Relaxed point defects in Ra4TiAs4 (P-43n)

Each is one defect in a periodic cell, named by the atoms that it adds and removes. Nearby atoms may have rearranged, and its site needn't be the most stable one. Unless it was free, the lattice is the bulk crystal's, which may come from another functional.

Ti in place of one As atom (As31Ra32Ti9, charge +5, atomic moments summing to 1.4 μB), relaxed in r2SCAN+rVV10:
72
Lattice="13.7715 0 0 0 13.7715 0 0 0 13.7715" pbc="T T T"
Ti 3.423 6.821 0.042
Ti 10.313 6.812 0.009
Ti 13.748 13.686 -0.001
Ra 8.837 1.823 1.302
Ra 4.815 11.8 1.305
As 2.01 5.339 1.43
As 11.712 8.276 1.429
As 12.298 1.361 1.456
As 8.98 5.327 1.478
As 4.742 8.286 1.55
As 1.384 12.289 1.471
Ra 12.487 4.822 1.944
Ra 1.238 8.862 1.931
Ra 2.041 1.962 1.96
Ra 5.665 4.926 2.004
Ra 8.063 8.695 2.022
Ra 11.661 11.655 1.987
As 5.428 1.432 2.112
As 8.273 12.178 2.118
Ti 6.861 13.692 3.464
Ra 11.851 1.175 4.741
Ra 2.372 5.404 4.68
Ra 11.386 8.294 4.732
As 8.411 1.358 4.836
Ra 1.888 12.49 4.835
Ra 8.881 4.787 4.861
Ra 4.833 8.882 4.92
As 5.322 12.287 4.85
As 1.425 2.033 5.502
As 5.515 5.339 5.471
As 8.209 8.284 5.464
As 12.28 11.584 5.528
Ra 5.015 1.954 5.592
As 12.338 5.112 5.568
As 1.269 8.487 5.564
Ra 8.688 11.689 5.639
Ti 0.115 3.637 6.763
Ti 6.876 6.805 6.911
Ti 13.74 6.814 6.922
Ti 13.768 10.199 6.894
Ra 8.514 1.975 8.161
Ra 5.057 11.657 8.183
As 12.458 8.534 8.268
As 1.455 11.572 8.303
As 1.264 5.111 8.362
As 8.253 5.356 8.369
As 5.519 8.255 8.382
Ra 1.97 1.183 8.925
Ra 4.807 4.803 8.936
Ra 8.876 8.876 8.927
As 5.315 1.346 8.969
As 8.438 12.311 8.987
Ra 11.854 12.359 9.021
Ra 11.402 5.425 9.107
Ra 2.329 8.281 9.121
Ti 6.871 13.694 10.376
As 8.271 1.469 11.699
As 5.456 12.195 11.718
Ra 8.05 4.951 11.807
Ra 5.653 8.706 11.833
Ra 2.062 11.688 11.812
Ra 1.254 4.814 11.925
Ra 12.514 8.843 11.932
Ra 11.632 1.977 11.989
As 1.343 1.371 12.27
As 4.747 5.34 12.323
As 8.991 8.307 12.306
As 12.305 12.269 12.331
As 11.721 5.34 12.367
As 2.038 8.315 12.418
Ra 4.806 1.824 12.542
Ra 8.891 11.812 12.557

Ti in place of one As atom (As31Ra32Ti9, charge +4, atomic moments summing to 2.2 μB), relaxed in r2SCAN+rVV10:
72
Lattice="13.7715 0 0 0 13.7715 0 0 0 13.7715" pbc="T T T"
Ti 3.422 6.82 0.044
Ti 10.307 6.807 0.012
Ti 13.755 13.685 0.001
Ra 8.851 1.827 1.3
Ra 4.812 11.803 1.305
As 12.3 1.366 1.446
As 2.009 5.339 1.434
As 11.702 8.271 1.438
As 8.964 5.328 1.481
As 4.75 8.289 1.541
As 1.393 12.288 1.466
Ra 1.237 8.866 1.943
Ra 2.032 1.957 1.985
Ra 12.48 4.816 1.959
Ra 5.655 4.931 2.017
Ra 8.068 8.698 2.029
Ra 11.668 11.663 2.001
As 5.432 1.437 2.106
As 8.276 12.182 2.109
Ti 6.866 13.694 3.46
Ra 2.344 5.439 4.712
Ra 11.864 1.174 4.752
As 8.409 1.362 4.836
Ra 11.401 8.303 4.76
As 5.333 12.286 4.839
Ra 8.892 4.786 4.87
Ra 4.817 8.881 4.919
Ra 1.868 12.46 4.854
As 1.424 2.036 5.505
As 5.511 5.339 5.47
As 8.208 8.288 5.47
As 1.31 8.526 5.515
As 12.271 11.594 5.502
Ra 5.007 1.952 5.596
As 12.322 5.101 5.563
Ra 8.707 11.696 5.639
Ti 0.115 3.652 6.768
Ti 6.871 6.805 6.911
Ti 13.739 6.851 6.923
Ti 0 10.166 6.887
Ra 8.539 1.971 8.167
Ra 5.05 11.66 8.173
As 12.411 8.588 8.317
As 1.489 11.582 8.298
As 1.266 5.104 8.382
As 8.241 5.352 8.372
As 5.506 8.249 8.38
Ra 1.953 1.176 8.914
Ra 4.786 4.801 8.932
Ra 8.876 8.87 8.932
As 5.32 1.349 8.971
Ra 11.88 12.217 8.994
As 8.434 12.312 8.991
Ra 11.422 5.485 9.081
Ra 2.299 8.293 9.098
Ti 6.87 13.693 10.375
As 8.268 1.468 11.707
As 5.459 12.192 11.722
Ra 8.056 4.944 11.798
Ra 5.647 8.703 11.826
Ra 2.06 11.692 11.792
Ra 11.643 1.957 11.947
Ra 1.251 4.806 11.918
Ra 12.516 8.835 11.931
As 1.354 1.374 12.278
As 4.752 5.336 12.329
As 8.98 8.304 12.313
As 12.317 12.266 12.334
As 11.712 5.327 12.376
As 2.046 8.314 12.413
Ra 4.804 1.824 12.533
Ra 8.905 11.815 12.55

Ti in place of one As atom (As31Ra32Ti9, charge +6, atomic moments summing to 1 μB), loosely relaxed in r2SCAN+rVV10:
72
Lattice="13.7715 0 0 0 13.7715 0 0 0 13.7715" pbc="T T T"
Ti 3.418 6.817 0.046
Ti 10.318 6.806 0.01
Ra 8.846 1.822 1.302
Ra 4.821 11.804 1.304
As 12.304 1.363 1.447
As 2.005 5.339 1.423
As 11.702 8.292 1.411
As 8.983 5.341 1.49
As 4.731 8.287 1.545
As 1.39 12.289 1.465
Ra 12.49 4.808 1.947
Ra 1.229 8.87 1.948
Ra 2.042 1.951 1.96
Ra 5.677 4.918 2.009
Ra 8.056 8.704 2.029
Ra 11.663 11.671 1.987
As 5.429 1.433 2.111
As 8.28 12.182 2.116
Ti 6.866 13.69 3.46
Ra 11.843 1.165 4.728
Ra 2.363 5.391 4.688
Ra 11.382 8.297 4.722
As 8.408 1.363 4.832
As 5.324 12.283 4.84
Ra 1.891 12.5 4.833
Ra 8.887 4.78 4.876
Ra 4.824 8.874 4.931
As 1.406 2.043 5.509
As 5.513 5.346 5.462
As 8.211 8.281 5.473
As 12.281 11.582 5.528
Ra 5.025 1.947 5.595
As 12.347 5.126 5.579
As 1.258 8.484 5.57
Ra 8.688 11.696 5.641
Ti 0.098 3.624 6.784
Ti 6.873 6.802 6.91
Ti 13.732 6.835 6.931
Ti 13.764 10.208 6.897
Ra 8.509 1.967 8.158
Ra 5.066 11.664 8.181
As 12.457 8.529 8.269
As 1.455 11.569 8.302
As 1.255 5.122 8.357
As 8.248 5.358 8.371
As 5.517 8.252 8.381
Ra 1.985 1.169 8.924
Ra 4.802 4.788 8.919
Ra 8.881 8.882 8.92
As 5.319 1.341 8.978
As 8.446 12.311 8.995
Ra 11.861 12.393 9.013
Ra 11.392 5.42 9.116
Ra 2.331 8.29 9.122
Ti 6.876 13.69 10.379
As 8.269 1.472 11.699
As 5.46 12.188 11.716
Ra 8.039 4.942 11.803
Ra 5.672 8.707 11.827
Ra 2.068 11.701 11.809
Ra 1.248 4.798 11.915
Ra 12.522 8.839 11.91
Ra 11.632 1.966 11.983
As 1.339 1.37 12.265
As 4.733 5.343 12.32
As 8.998 8.302 12.314
As 12.316 12.26 12.33
As 11.717 5.329 12.381
As 2.045 8.325 12.435
Ra 4.804 1.819 12.531
Ra 8.899 11.814 12.553
Ti 13.75 13.683 13.768
